Relaxed structures: I4/mmm Na3PaF8(001) on I-4 ZnAl2Se4(100)

2 cells of Na3PaF8(001) on 1 of ZnAl2Se4(100), with [100] along [010]; the film is strained by +3.3% and +1.1% in the plane and −1.5% along its normal. The learned potential PET-MAD placed the film on the substrate, for up to three pairs of terminations. DFT then relaxed up to 6 Å on each side of the interface, with the rest of the substrate held and the rest of the film rigid, and the same atoms of each slab alone.

The interface (14 Al, 64 F, 24 Na, 8 Pa, 28 Se and 7 Zn atoms), relaxed in r2SCAN+rVV10:
145
Lattice="5.5429 0 0 0 10.8518 0 0 0 56" pbc="T T F"
Se 1.463 1.282 6.917
Se 4.113 4.137 7.028
Al 2.74 2.65 8.26
Zn 0.349 0.457 8.749
Al 5.171 4.981 8.85
Se 4.135 6.881 9.805
Se 1.417 3.954 9.923
Se 1.454 9.416 9.859
Se 4.095 1.47 9.956
Zn 2.758 5.45 11.306
Al 0.011 8.152 11.287
Al 2.786 10.835 11.274
Se 1.373 1.414 12.604
Se 4.231 3.991 12.656
Se 1.403 6.86 12.747
Se 4.083 9.417 12.691
Zn 0 0 14.059
Al 2.771 2.713 14.059
Al 0 5.426 14.059
Se 4.14 6.86 15.371
Se 1.46 9.417 15.427
Se 4.175 1.435 15.519
Se 1.312 3.991 15.463
Al 2.771 0 16.831
Zn 2.771 5.426 16.831
Al 0 8.139 16.831
Se 1.368 1.435 18.143
Se 4.231 3.991 18.199
Se 4.083 9.417 18.234
Se 1.403 6.86 18.29
Zn 0 0 19.602
Al 2.771 2.713 19.602
Al 0 5.426 19.602
Se 4.141 6.882 20.897
Se 1.32 4.014 21.01
Se 1.447 9.398 20.956
Se 4.172 1.415 21.057
Zn 2.797 5.475 22.355
Al 5.528 8.148 22.382
Al 2.755 10.821 22.364
Se 1.435 1.492 23.635
Se 4.103 3.978 23.773
Se 4.084 9.424 23.805
Se 1.403 6.887 23.869
Al 0.374 4.98 24.83
Zn 5.2 0.506 24.864
Al 2.739 2.614 25.384
Se 4.066 1.278 26.712
Se 1.42 4.122 26.655
Na 4.317 3.95 28.54
Na 3.908 9.458 28.532
F 5.268 8.01 29.425
F 2.938 2.59 29.511
F 2.956 5.396 29.454
F 5.277 10.819 29.527
F 2.734 0.034 29.643
F 5.492 5.454 29.56
F 2.737 7.961 29.571
F 5.489 2.529 29.658
Na 1.369 3.997 30.817
Pa 4.117 6.71 30.774
Na 1.314 9.428 30.807
Pa 4.109 1.282 30.852
F 2.785 5.44 32.009
F 5.459 7.983 31.991
F 5.445 0.002 32.065
F 2.77 2.565 32.056
F 5.351 5.433 32.086
F 2.894 7.989 32.091
F 2.874 0.008 32.153
F 5.338 2.556 32.16
Na 1.349 6.71 33.446
Na 1.342 1.283 33.476
Na 4.094 4.01 33.504
Na 4.141 9.412 33.504
F 0.07 2.683 34.884
F 2.628 2.685 34.883
F 0.068 5.305 34.886
F 2.628 5.307 34.888
F 0.07 8.109 34.884
F 2.628 8.111 34.883
F 0.068 10.731 34.886
F 2.628 10.732 34.888
Na 4.119 1.279 36.14
Pa 1.349 3.994 36.138
Na 4.119 6.705 36.14
Pa 1.349 9.42 36.138
F 0.075 2.678 37.389
F 2.629 2.683 37.388
F 0.064 5.299 37.395
F 2.629 5.298 37.397
F 0.075 8.104 37.389
F 2.629 8.109 37.388
F 0.064 10.725 37.395
F 2.629 10.724 37.397
Na 1.349 1.279 38.799
Na 4.12 3.991 38.754
Na 1.349 6.705 38.799
Na 4.12 9.417 38.754
F 2.839 2.592 40.162
F 5.4 2.594 40.163
F 2.842 5.396 40.159
F 5.4 5.398 40.159
F 2.839 8.018 40.162
F 5.4 8.02 40.163
F 2.842 10.822 40.159
F 5.4 10.824 40.159
Pa 4.12 1.281 41.413
Na 1.348 3.992 41.415
Pa 4.12 6.707 41.413
Na 1.348 9.418 41.415
F 2.835 2.586 42.67
F 5.4 2.585 42.673
F 2.846 5.391 42.665
F 5.401 5.396 42.664
F 2.835 8.012 42.67
F 5.4 8.011 42.673
F 2.846 10.816 42.665
F 5.401 10.822 42.664
Na 1.351 1.279 44.06
Na 4.12 3.988 44.097
Na 1.351 6.705 44.06
Na 4.12 9.414 44.097
F 0.066 2.705 45.492
F 2.648 2.714 45.495
F 0.053 5.275 45.49
F 2.641 5.282 45.492
F 0.066 8.13 45.492
F 2.648 8.14 45.495
F 0.053 10.701 45.49
F 2.641 10.707 45.492
Na 4.122 1.277 46.734
Na 4.122 6.703 46.734
Pa 1.349 3.997 46.777
Pa 1.349 9.423 46.777
F 0.062 2.706 48.053
F 2.633 2.704 48.056
F 0.06 5.295 48.054
F 2.637 5.29 48.055
F 0.062 8.132 48.053
F 2.633 8.13 48.056
F 0.06 10.721 48.054
F 2.637 10.716 48.055
Na 1.345 1.282 49.042
Na 1.345 6.708 49.042

The strained slab of I4/mmm Na3PaF8(001) alone (64 F, 24 Na and 8 Pa atoms), relaxed in r2SCAN+rVV10:
96
Lattice="5.5429 0 0 0 10.8518 0 0 0 33.6" pbc="T T F"
Na 4.065 4.01 6.557
Na 4.169 9.438 6.557
F 2.887 0.057 7.494
F 5.348 2.54 7.495
F 2.827 5.49 7.537
F 5.407 7.959 7.537
F 2.813 2.619 7.625
F 5.364 5.392 7.587
F 2.872 8.057 7.589
F 5.423 10.83 7.623
Pa 4.118 1.297 8.831
Na 1.34 4.018 8.829
Pa 4.118 6.723 8.834
Na 1.352 9.428 8.829
F 5.423 2.607 10.046
F 2.813 10.837 10.046
F 5.381 0.053 10.144
F 2.855 2.539 10.145
F 2.847 5.41 10.078
F 5.417 5.477 10.114
F 2.819 7.966 10.116
F 5.39 8.033 10.078
Na 1.347 1.291 11.483
Na 4.126 4.004 11.52
Na 1.347 6.717 11.487
Na 4.11 9.434 11.519
F 0.068 2.689 12.908
F 2.626 2.691 12.907
F 0.065 5.312 12.911
F 2.626 5.313 12.912
F 0.068 8.115 12.908
F 2.626 8.117 12.907
F 0.065 10.738 12.911
F 2.626 10.739 12.912
Na 4.117 1.286 14.164
Pa 1.346 4 14.162
Na 4.117 6.712 14.164
Pa 1.346 9.426 14.162
F 0.072 2.684 15.414
F 2.627 2.69 15.413
F 0.061 5.305 15.419
F 2.626 5.304 15.422
F 0.072 8.11 15.414
F 2.627 8.116 15.413
F 0.061 10.731 15.419
F 2.626 10.73 15.422
Na 1.346 1.286 16.824
Na 4.118 3.998 16.778
Na 1.346 6.712 16.824
Na 4.118 9.424 16.778
F 2.836 2.599 18.186
F 5.397 2.6 18.188
F 2.839 5.402 18.184
F 5.397 5.404 18.183
F 2.836 8.025 18.186
F 5.397 8.026 18.188
F 2.839 10.828 18.184
F 5.397 10.83 18.183
Pa 4.117 1.287 19.438
Na 1.345 3.999 19.44
Pa 4.117 6.713 19.438
Na 1.345 9.425 19.44
F 2.832 2.592 20.695
F 5.398 2.591 20.698
F 2.844 5.397 20.689
F 5.398 5.402 20.688
F 2.832 8.018 20.695
F 5.398 8.017 20.698
F 2.844 10.823 20.689
F 5.398 10.828 20.688
Na 1.348 1.285 22.084
Na 4.117 3.995 22.121
Na 1.348 6.711 22.084
Na 4.117 9.421 22.121
F 0.063 2.711 23.517
F 2.646 2.72 23.52
F 0.051 5.281 23.515
F 2.638 5.288 23.516
F 0.063 8.137 23.517
F 2.646 8.146 23.52
F 0.051 10.707 23.515
F 2.638 10.714 23.516
Na 4.119 1.284 24.759
Pa 1.347 4.004 24.801
Na 4.119 6.71 24.759
Pa 1.347 9.429 24.801
F 0.059 2.712 26.078
F 2.63 2.71 26.08
F 0.058 5.301 26.078
F 2.634 5.296 26.079
F 0.059 8.138 26.078
F 2.63 8.136 26.08
F 0.058 10.727 26.078
F 2.634 10.722 26.079
Na 1.342 1.289 27.066
Na 1.342 6.715 27.066
